Relaxed structures from a DFT study of the reaction Cl* + H* → HCl(g) (recombinative desorption) at the two atoms of one dimer (Si-Cl and Si-H) on otherwise clean Si(001)-2×1, with one Sn atom in the nearest like top site that isn't bonded to the site

They can include metastable forms and reference structures, such as a clean host or a free molecule. Learned potentials proposed many of the starting structures, and made any amorphous part.

A slab (ClH33Si111Sn), relaxed in r2SCAN+rVV10 with the first 64 atoms held:
146
Lattice="15.3748 0 0 0 15.3748 0 0 0 22.5" pbc="T T F"
H 1.922 0.789 6
H 5.766 0.789 6
H 9.609 0.789 6
H 13.453 0.789 6
H 1.922 3.055 6
H 5.766 3.055 6
H 9.609 3.055 6
H 13.453 3.055 6
H 1.922 4.633 6
H 5.766 4.633 6
H 9.609 4.633 6
H 13.453 4.633 6
H 1.922 6.899 6
H 5.766 6.899 6
H 9.609 6.899 6
H 13.453 6.899 6
H 1.922 8.476 6
H 5.766 8.476 6
H 9.609 8.476 6
H 13.453 8.476 6
H 1.922 10.742 6
H 5.766 10.742 6
H 9.609 10.742 6
H 13.453 10.742 6
H 1.922 12.32 6
H 5.766 12.32 6
H 9.609 12.32 6
H 13.453 12.32 6
H 1.922 14.586 6
H 5.766 14.586 6
H 9.609 14.586 6
H 13.453 14.586 6
Si 1.922 1.922 6.968
Si 5.766 1.922 6.968
Si 9.609 1.922 6.968
Si 13.453 1.922 6.968
Si 1.922 5.766 6.968
Si 5.766 5.766 6.968
Si 9.609 5.766 6.968
Si 13.453 5.766 6.968
Si 1.922 9.609 6.968
Si 5.766 9.609 6.968
Si 9.609 9.609 6.968
Si 13.453 9.609 6.968
Si 1.922 13.453 6.968
Si 5.766 13.453 6.968
Si 9.609 13.453 6.968
Si 13.453 13.453 6.968
Si 0 1.922 8.327
Si 3.844 1.922 8.327
Si 7.687 1.922 8.327
Si 11.531 1.922 8.327
Si 0 5.766 8.327
Si 3.844 5.766 8.327
Si 7.687 5.766 8.327
Si 11.531 5.766 8.327
Si 0 9.609 8.327
Si 3.844 9.609 8.327
Si 7.687 9.609 8.327
Si 11.531 9.609 8.327
Si 0 13.453 8.327
Si 3.844 13.453 8.327
Si 7.687 13.453 8.327
Si 11.531 13.453 8.327
Si 7.68 0.004 9.695
Si 11.588 0.002 9.69
Si 3.867 3.843 9.684
Si 7.63 3.844 9.689
Si 11.548 3.844 9.685
Si 15.319 3.842 9.676
Si 3.903 7.689 9.677
Si 7.664 7.684 9.685
Si 11.584 7.685 9.684
Si 15.36 7.689 9.682
Si 3.86 11.531 9.683
Si 7.626 11.53 9.686
Si 11.545 11.533 9.685
Si 15.313 11.533 9.679
Si 3.905 15.371 9.676
Si 15.359 15.373 9.684
Si 1.896 3.843 10.936
Si 1.953 7.689 10.941
Si 9.629 7.673 10.95
Si 1.891 11.531 10.939
Si 1.953 15.373 10.939
Si 9.646 0.027 10.977
Si 9.588 3.855 10.955
Si 9.581 11.533 10.951
Si 5.74 3.842 11.145
Si 13.434 3.837 11.125
Si 5.781 7.69 11.134
Si 13.479 7.693 11.128
Si 5.733 11.527 11.14
Si 13.427 11.539 11.132
Si 5.787 15.364 11.13
Si 13.482 15.369 11.139
Si 1.923 1.921 12.263
Si 9.598 1.963 12.317
Si 1.924 5.764 12.263
Si 9.566 5.758 12.293
Si 1.922 9.611 12.269
Si 9.577 9.6 12.259
Si 1.919 13.452 12.266
Si 9.602 13.459 12.286
Si 5.753 1.902 12.533
Si 13.465 1.919 12.537
Si 5.761 5.773 12.541
Si 13.477 5.764 12.517
Si 5.764 9.61 12.547
Si 13.466 9.617 12.531
Si 5.759 13.447 12.548
Si 13.451 13.451 12.555
Si 3.735 1.811 13.799
Si 11.46 1.828 13.819
Si 0.111 2.027 13.797
Si 7.752 1.964 13.81
Si 0.111 5.654 13.795
Si 7.767 5.728 13.806
Si 11.452 5.789 13.753
Si 3.738 5.873 13.798
Si 3.739 9.502 13.804
Si 11.426 9.576 13.753
Si 0.107 9.72 13.802
Si 7.798 9.682 13.787
Si 0.106 13.343 13.804
Si 7.775 13.316 13.82
Si 3.733 13.556 13.803
Si 11.425 13.564 13.82
Si 2.855 3.843 14.532
Si 0.989 7.687 14.528
Si 2.849 11.527 14.54
Si 10.484 11.562 14.546
Si 8.665 15.335 14.507
Si 0.992 15.372 14.535
Si 10.599 3.815 14.637
Si 8.343 7.704 14.925
Si 10.753 7.681 14.986
Si 10.887 0.008 15.252
Si 0.627 3.841 15.258
Si 3.209 7.686 15.257
Si 0.624 11.531 15.267
Si 8.272 11.497 15.253
Si 3.214 15.373 15.26
Sn 8.142 3.845 15.678
H 11.281 7.687 16.379
Cl 7.614 7.705 16.877

A slab (ClH33Si111Sn), relaxed in r2SCAN+rVV10 with the first 64 atoms held:
146
Lattice="15.3748 0 0 0 15.3748 0 0 0 22.5" pbc="T T F"
H 1.922 0.789 6
H 5.766 0.789 6
H 9.609 0.789 6
H 13.453 0.789 6
H 1.922 3.055 6
H 5.766 3.055 6
H 9.609 3.055 6
H 13.453 3.055 6
H 1.922 4.633 6
H 5.766 4.633 6
H 9.609 4.633 6
H 13.453 4.633 6
H 1.922 6.899 6
H 5.766 6.899 6
H 9.609 6.899 6
H 13.453 6.899 6
H 1.922 8.476 6
H 5.766 8.476 6
H 9.609 8.476 6
H 13.453 8.476 6
H 1.922 10.742 6
H 5.766 10.742 6
H 9.609 10.742 6
H 13.453 10.742 6
H 1.922 12.32 6
H 5.766 12.32 6
H 9.609 12.32 6
H 13.453 12.32 6
H 1.922 14.586 6
H 5.766 14.586 6
H 9.609 14.586 6
H 13.453 14.586 6
Si 1.922 1.922 6.968
Si 5.766 1.922 6.968
Si 9.609 1.922 6.968
Si 13.453 1.922 6.968
Si 1.922 5.766 6.968
Si 5.766 5.766 6.968
Si 9.609 5.766 6.968
Si 13.453 5.766 6.968
Si 1.922 9.609 6.968
Si 5.766 9.609 6.968
Si 9.609 9.609 6.968
Si 13.453 9.609 6.968
Si 1.922 13.453 6.968
Si 5.766 13.453 6.968
Si 9.609 13.453 6.968
Si 13.453 13.453 6.968
Si 0 1.922 8.327
Si 3.844 1.922 8.327
Si 7.687 1.922 8.327
Si 11.531 1.922 8.327
Si 0 5.766 8.327
Si 3.844 5.766 8.327
Si 7.687 5.766 8.327
Si 11.531 5.766 8.327
Si 0 9.609 8.327
Si 3.844 9.609 8.327
Si 7.687 9.609 8.327
Si 11.531 9.609 8.327
Si 0 13.453 8.327
Si 3.844 13.453 8.327
Si 7.687 13.453 8.327
Si 11.531 13.453 8.327
Si 7.629 0.003 9.69
Si 11.544 0.001 9.689
Si 15.311 -0.001 9.678
Si 3.905 3.841 9.682
Si 7.672 3.841 9.689
Si 11.581 3.844 9.694
Si 15.353 3.844 9.684
Si 3.857 7.69 9.68
Si 7.637 7.685 9.684
Si 11.562 7.687 9.678
Si 15.316 7.689 9.678
Si 3.901 11.533 9.676
Si 7.671 11.531 9.685
Si 11.591 11.529 9.683
Si 15.356 11.531 9.684
Si 3.859 15.373 9.685
Si 1.889 -0.001 10.939
Si 1.949 3.844 10.937
Si 1.892 7.689 10.942
Si 9.601 7.675 10.937
Si 1.951 11.533 10.939
Si 9.636 11.52 10.946
Si 9.581 0.005 10.963
Si 9.624 3.843 10.971
Si 5.792 3.833 11.14
Si 13.477 3.848 11.142
Si 5.737 7.694 11.125
Si 13.438 7.693 11.135
Si 5.785 11.54 11.127
Si 13.48 11.529 11.14
Si 5.735 15.369 11.142
Si 13.428 15.373 11.135
Si 1.915 1.922 12.263
Si 9.607 1.921 12.317
Si 1.92 5.764 12.266
Si 9.652 5.77 12.284
Si 1.923 9.612 12.267
Si 9.654 9.592 12.257
Si 9.617 13.444 12.273
Si 1.921 13.453 12.268
Si 13.453 1.917 12.54
Si 5.735 5.771 12.521
Si 13.451 5.776 12.541
Si 5.745 9.62 12.527
Si 13.451 9.612 12.55
Si 13.457 13.454 12.543
Si 5.753 1.91 12.557
Si 5.763 13.447 12.553
Si 7.769 5.892 13.721
Si 7.791 9.608 13.736
Si 7.766 1.706 13.814
Si 0.101 1.815 13.799
Si 3.724 2.028 13.802
Si 11.459 2.055 13.841
Si 3.73 5.657 13.803
Si 11.443 5.703 13.819
Si 0.102 5.874 13.795
Si 0.105 9.503 13.798
Si 3.734 9.724 13.806
Si 11.422 9.667 13.798
Si 3.734 13.346 13.807
Si 11.435 13.36 13.8
Si 7.796 13.534 13.805
Si 0.104 13.558 13.802
Si 2.835 -0.001 14.534
Si 10.558 0.018 14.538
Si 0.984 3.845 14.534
Si 2.855 7.691 14.535
Si 0.989 11.53 14.538
Si 8.751 11.56 14.529
Sn 8.765 3.822 14.863
Si 8.478 7.74 14.961
Si 10.883 7.692 14.976
Si 10.96 11.52 15.241
Si 0.614 0 15.263
Si 3.21 3.843 15.265
Si 0.631 7.687 15.253
Si 3.214 11.535 15.27
Si 8.333 15.311 15.264
Si 11.319 3.883 15.386
H 11.335 7.702 16.398
Cl 7.671 7.71 16.88

A slab (ClH33Si111Sn), relaxed in r2SCAN+rVV10 with the first 64 atoms held:
146
Lattice="15.3748 0 0 0 15.3748 0 0 0 25" pbc="T T F"
H 1.922 0.789 6
H 5.766 0.789 6
H 9.609 0.789 6
H 13.453 0.789 6
H 1.922 3.055 6
H 5.766 3.055 6
H 9.609 3.055 6
H 13.453 3.055 6
H 1.922 4.633 6
H 5.766 4.633 6
H 9.609 4.633 6
H 13.453 4.633 6
H 1.922 6.899 6
H 5.766 6.899 6
H 9.609 6.899 6
H 13.453 6.899 6
H 1.922 8.476 6
H 5.766 8.476 6
H 9.609 8.476 6
H 13.453 8.476 6
H 1.922 10.742 6
H 5.766 10.742 6
H 9.609 10.742 6
H 13.453 10.742 6
H 1.922 12.32 6
H 5.766 12.32 6
H 9.609 12.32 6
H 13.453 12.32 6
H 1.922 14.586 6
H 5.766 14.586 6
H 9.609 14.586 6
H 13.453 14.586 6
Si 1.922 1.922 6.968
Si 5.766 1.922 6.968
Si 9.609 1.922 6.968
Si 13.453 1.922 6.968
Si 1.922 5.766 6.968
Si 5.766 5.766 6.968
Si 9.609 5.766 6.968
Si 13.453 5.766 6.968
Si 1.922 9.609 6.968
Si 5.766 9.609 6.968
Si 9.609 9.609 6.968
Si 13.453 9.609 6.968
Si 1.922 13.453 6.968
Si 5.766 13.453 6.968
Si 9.609 13.453 6.968
Si 13.453 13.453 6.968
Si 0 1.922 8.327
Si 3.844 1.922 8.327
Si 7.687 1.922 8.327
Si 11.531 1.922 8.327
Si 0 5.766 8.327
Si 3.844 5.766 8.327
Si 7.687 5.766 8.327
Si 11.531 5.766 8.327
Si 0 9.609 8.327
Si 3.844 9.609 8.327
Si 7.687 9.609 8.327
Si 11.531 9.609 8.327
Si 0 13.453 8.327
Si 3.844 13.453 8.327
Si 7.687 13.453 8.327
Si 11.531 13.453 8.327
Si 7.68 0.004 9.696
Si 11.587 0.002 9.689
Si 3.868 3.843 9.685
Si 7.631 3.844 9.689
Si 11.547 3.844 9.685
Si 15.319 3.842 9.675
Si 3.904 7.689 9.677
Si 7.664 7.684 9.685
Si 11.583 7.685 9.684
Si 15.361 7.689 9.682
Si 3.86 11.531 9.683
Si 7.625 11.53 9.686
Si 11.545 11.533 9.685
Si 15.314 11.533 9.679
Si 3.905 15.371 9.676
Si 15.359 15.373 9.684
Si 1.896 3.843 10.935
Si 1.953 7.689 10.94
Si 9.629 7.672 10.95
Si 1.891 11.531 10.939
Si 1.953 15.372 10.938
Si 9.645 0.028 10.977
Si 9.589 3.855 10.956
Si 9.581 11.533 10.951
Si 5.741 3.842 11.147
Si 13.434 3.837 11.124
Si 5.781 7.689 11.135
Si 13.479 7.694 11.126
Si 5.733 11.527 11.14
Si 13.427 11.539 11.132
Si 5.787 15.365 11.132
Si 13.481 15.369 11.138
Si 1.92 1.921 12.261
Si 9.599 1.962 12.318
Si 1.923 5.764 12.262
Si 9.568 5.758 12.294
Si 1.923 9.611 12.269
Si 9.577 9.6 12.258
Si 1.92 13.452 12.266
Si 9.602 13.459 12.286
Si 5.754 1.902 12.536
Si 13.465 1.918 12.534
Si 5.762 5.772 12.544
Si 13.478 5.765 12.514
Si 5.764 9.61 12.548
Si 13.467 9.618 12.53
Si 5.759 13.448 12.549
Si 13.451 13.451 12.555
Si 3.732 1.81 13.796
Si 11.461 1.828 13.817
Si 0.108 2.027 13.796
Si 7.754 1.965 13.813
Si 0.11 5.654 13.794
Si 7.77 5.726 13.808
Si 11.455 5.791 13.752
Si 3.737 5.873 13.797
Si 3.739 9.502 13.804
Si 11.427 9.578 13.753
Si 0.107 9.72 13.802
Si 7.799 9.682 13.786
Si 0.106 13.342 13.804
Si 7.775 13.316 13.821
Si 3.732 13.557 13.803
Si 11.426 13.565 13.821
Si 2.85 3.843 14.529
Si 0.988 7.687 14.528
Si 2.85 11.527 14.54
Si 10.484 11.563 14.546
Si 8.667 15.335 14.507
Si 0.989 15.372 14.535
Si 10.609 3.816 14.638
Si 8.345 7.704 14.925
Si 10.754 7.682 14.985
Si 3.212 -0.001 15.26
Si 10.889 0.009 15.253
Si 0.623 3.841 15.258
Si 3.208 7.685 15.256
Si 0.624 11.531 15.267
Si 8.27 11.497 15.253
Sn 8.158 3.845 15.682
H 11.282 7.687 16.379
Cl 7.615 7.708 16.877

A slab (H32Si111Sn), relaxed in r2SCAN+rVV10 with the first 64 atoms held:
144
Lattice="15.3748 0 0 0 15.3748 0 0 0 25" pbc="T T F"
H 1.922 0.789 6
H 5.766 0.789 6
H 9.609 0.789 6
H 13.453 0.789 6
H 1.922 3.055 6
H 5.766 3.055 6
H 9.609 3.055 6
H 13.453 3.055 6
H 1.922 4.633 6
H 5.766 4.633 6
H 9.609 4.633 6
H 13.453 4.633 6
H 1.922 6.899 6
H 5.766 6.899 6
H 9.609 6.899 6
H 13.453 6.899 6
H 1.922 8.476 6
H 5.766 8.476 6
H 9.609 8.476 6
H 13.453 8.476 6
H 1.922 10.742 6
H 5.766 10.742 6
H 9.609 10.742 6
H 13.453 10.742 6
H 1.922 12.32 6
H 5.766 12.32 6
H 9.609 12.32 6
H 13.453 12.32 6
H 1.922 14.586 6
H 5.766 14.586 6
H 9.609 14.586 6
H 13.453 14.586 6
Si 1.922 1.922 6.968
Si 5.766 1.922 6.968
Si 9.609 1.922 6.968
Si 13.453 1.922 6.968
Si 1.922 5.766 6.968
Si 5.766 5.766 6.968
Si 9.609 5.766 6.968
Si 13.453 5.766 6.968
Si 1.922 9.609 6.968
Si 5.766 9.609 6.968
Si 9.609 9.609 6.968
Si 13.453 9.609 6.968
Si 1.922 13.453 6.968
Si 5.766 13.453 6.968
Si 9.609 13.453 6.968
Si 13.453 13.453 6.968
Si 0 1.922 8.327
Si 3.844 1.922 8.327
Si 7.687 1.922 8.327
Si 11.531 1.922 8.327
Si 0 5.766 8.327
Si 3.844 5.766 8.327
Si 7.687 5.766 8.327
Si 11.531 5.766 8.327
Si 0 9.609 8.327
Si 3.844 9.609 8.327
Si 7.687 9.609 8.327
Si 11.531 9.609 8.327
Si 0 13.453 8.327
Si 3.844 13.453 8.327
Si 7.687 13.453 8.327
Si 11.531 13.453 8.327
Si 7.678 0.003 9.693
Si 11.588 0.002 9.688
Si 3.865 3.844 9.685
Si 7.626 3.844 9.684
Si 11.55 3.844 9.684
Si 15.315 3.844 9.678
Si 3.905 7.691 9.676
Si 7.678 7.685 9.693
Si 11.588 7.685 9.688
Si 15.36 7.689 9.681
Si 3.856 11.531 9.684
Si 7.618 11.531 9.68
Si 11.545 11.531 9.685
Si 15.308 11.531 9.68
Si 3.905 15.371 9.676
Si 15.36 15.373 9.681
Si 1.894 3.844 10.937
Si 9.584 3.843 10.942
Si 1.954 7.69 10.938
Si 1.886 11.531 10.938
Si 9.572 11.531 10.936
Si 1.954 15.373 10.938
Si 9.642 0.021 10.971
Si 9.642 7.666 10.971
Si 5.74 3.844 11.145
Si 13.431 3.844 11.132
Si 5.787 7.695 11.131
Si 13.485 7.694 11.133
Si 5.731 11.531 11.139
Si 13.423 11.531 11.14
Si 5.787 15.367 11.131
Si 13.485 15.368 11.133
Si 1.923 1.921 12.262
Si 9.601 1.955 12.306
Si 9.601 5.732 12.306
Si 1.924 5.766 12.262
Si 1.921 9.61 12.267
Si 9.602 9.61 12.273
Si 1.922 13.452 12.266
Si 9.602 13.452 12.273
Si 5.757 1.905 12.535
Si 13.468 1.917 12.529
Si 5.758 5.783 12.536
Si 13.468 5.771 12.53
Si 5.762 9.613 12.548
Si 13.454 9.611 12.548
Si 5.762 13.449 12.549
Si 13.454 13.451 12.548
Si 3.737 1.811 13.797
Si 11.46 1.829 13.798
Si 0.11 2.026 13.795
Si 7.759 1.977 13.81
Si 0.11 5.66 13.795
Si 7.759 5.708 13.81
Si 3.737 5.878 13.797
Si 11.46 5.86 13.798
Si 3.734 9.505 13.804
Si 11.427 9.509 13.801
Si 0.105 9.718 13.802
Si 7.784 9.741 13.813
Si 0.106 13.342 13.801
Si 7.784 13.319 13.813
Si 3.734 13.558 13.804
Si 11.427 13.555 13.801
Si 2.857 3.844 14.525
Si 0.991 7.689 14.533
Si 8.674 7.717 14.496
Si 2.846 11.532 14.542
Si 10.537 11.532 14.544
Si 8.674 15.343 14.496
Si 0.991 15.372 14.532
Si 10.673 3.845 14.63
Si 10.894 0.005 15.237
Si 10.894 7.683 15.237
Si 3.214 0 15.26
Si 0.632 3.843 15.25
Si 3.214 7.688 15.26
Si 0.621 11.531 15.266
Si 8.313 11.53 15.285
Sn 8.207 3.843 15.685

A slab (H32Si111Sn), relaxed in r2SCAN+rVV10 with the first 64 atoms held:
144
Lattice="15.3748 0 0 0 15.3748 0 0 0 25" pbc="T T F"
H 1.922 0.789 6
H 5.766 0.789 6
H 9.609 0.789 6
H 13.453 0.789 6
H 1.922 3.055 6
H 5.766 3.055 6
H 9.609 3.055 6
H 13.453 3.055 6
H 1.922 4.633 6
H 5.766 4.633 6
H 9.609 4.633 6
H 13.453 4.633 6
H 1.922 6.899 6
H 5.766 6.899 6
H 9.609 6.899 6
H 13.453 6.899 6
H 1.922 8.476 6
H 5.766 8.476 6
H 9.609 8.476 6
H 13.453 8.476 6
H 1.922 10.742 6
H 5.766 10.742 6
H 9.609 10.742 6
H 13.453 10.742 6
H 1.922 12.32 6
H 5.766 12.32 6
H 9.609 12.32 6
H 13.453 12.32 6
H 1.922 14.586 6
H 5.766 14.586 6
H 9.609 14.586 6
H 13.453 14.586 6
Si 1.922 1.922 6.968
Si 5.766 1.922 6.968
Si 9.609 1.922 6.968
Si 13.453 1.922 6.968
Si 1.922 5.766 6.968
Si 5.766 5.766 6.968
Si 9.609 5.766 6.968
Si 13.453 5.766 6.968
Si 1.922 9.609 6.968
Si 5.766 9.609 6.968
Si 9.609 9.609 6.968
Si 13.453 9.609 6.968
Si 1.922 13.453 6.968
Si 5.766 13.453 6.968
Si 9.609 13.453 6.968
Si 13.453 13.453 6.968
Si 0 1.922 8.327
Si 3.844 1.922 8.327
Si 7.687 1.922 8.327
Si 11.531 1.922 8.327
Si 0 5.766 8.327
Si 3.844 5.766 8.327
Si 7.687 5.766 8.327
Si 11.531 5.766 8.327
Si 0 9.609 8.327
Si 3.844 9.609 8.327
Si 7.687 9.609 8.327
Si 11.531 9.609 8.327
Si 0 13.453 8.327
Si 3.844 13.453 8.327
Si 7.687 13.453 8.327
Si 11.531 13.453 8.327
Si 7.629 0.002 9.687
Si 11.549 0 9.686
Si 15.312 -0.001 9.678
Si 3.911 3.844 9.686
Si 7.673 3.844 9.689
Si 11.587 3.844 9.691
Si 15.356 3.844 9.684
Si 3.856 7.689 9.681
Si 7.629 7.685 9.687
Si 11.549 7.687 9.686
Si 15.312 7.689 9.678
Si 3.906 11.531 9.678
Si 7.671 11.531 9.683
Si 11.6 11.531 9.678
Si 15.36 11.531 9.684
Si 3.856 15.373 9.681
Si 1.889 0 10.939
Si 1.952 3.845 10.938
Si 1.889 7.689 10.939
Si 1.954 11.532 10.939
Si 9.645 11.531 10.929
Si 9.585 0.006 10.953
Si 9.632 3.844 10.962
Si 9.585 7.68 10.953
Si 13.48 3.844 11.143
Si 5.731 7.693 11.133
Si 13.429 7.691 11.135
Si 5.79 11.531 11.134
Si 13.484 11.531 11.139
Si 5.731 15.369 11.133
Si 13.429 15.37 11.135
Si 5.8 3.844 11.151
Si 1.918 1.923 12.264
Si 9.608 1.921 12.3
Si 1.918 5.766 12.266
Si 9.609 5.766 12.301
Si 1.922 9.61 12.266
Si 9.617 9.615 12.26
Si 9.617 13.447 12.261
Si 1.922 13.454 12.267
Si 5.752 1.907 12.546
Si 13.453 1.913 12.542
Si 5.753 5.781 12.546
Si 13.453 5.774 12.541
Si 5.761 9.614 12.543
Si 13.455 9.61 12.546
Si 5.761 13.448 12.543
Si 13.455 13.452 12.546
Si 7.768 1.696 13.788
Si 0.103 1.812 13.799
Si 3.729 2.026 13.801
Si 11.449 2.042 13.829
Si 11.45 5.645 13.83
Si 3.73 5.661 13.802
Si 0.102 5.873 13.8
Si 7.767 5.991 13.789
Si 0.106 9.502 13.801
Si 7.795 9.534 13.783
Si 3.736 9.717 13.803
Si 11.428 9.715 13.797
Si 3.737 13.345 13.804
Si 11.429 13.347 13.798
Si 7.794 13.527 13.784
Si 0.106 13.559 13.801
Si 10.542 0.004 14.525
Si 0.985 3.843 14.534
Si 2.847 7.69 14.537
Si 10.542 7.684 14.526
Si 0.991 11.53 14.535
Si 8.694 11.531 14.517
Si 2.847 15.372 14.537
Sn 8.689 3.844 14.836
Si 0.624 -0.001 15.261
Si 3.212 3.843 15.26
Si 0.624 7.687 15.261
Si 8.318 7.758 15.255
Si 3.215 11.531 15.263
Si 10.914 11.531 15.265
Si 8.318 15.305 15.254
Si 11.252 3.843 15.401
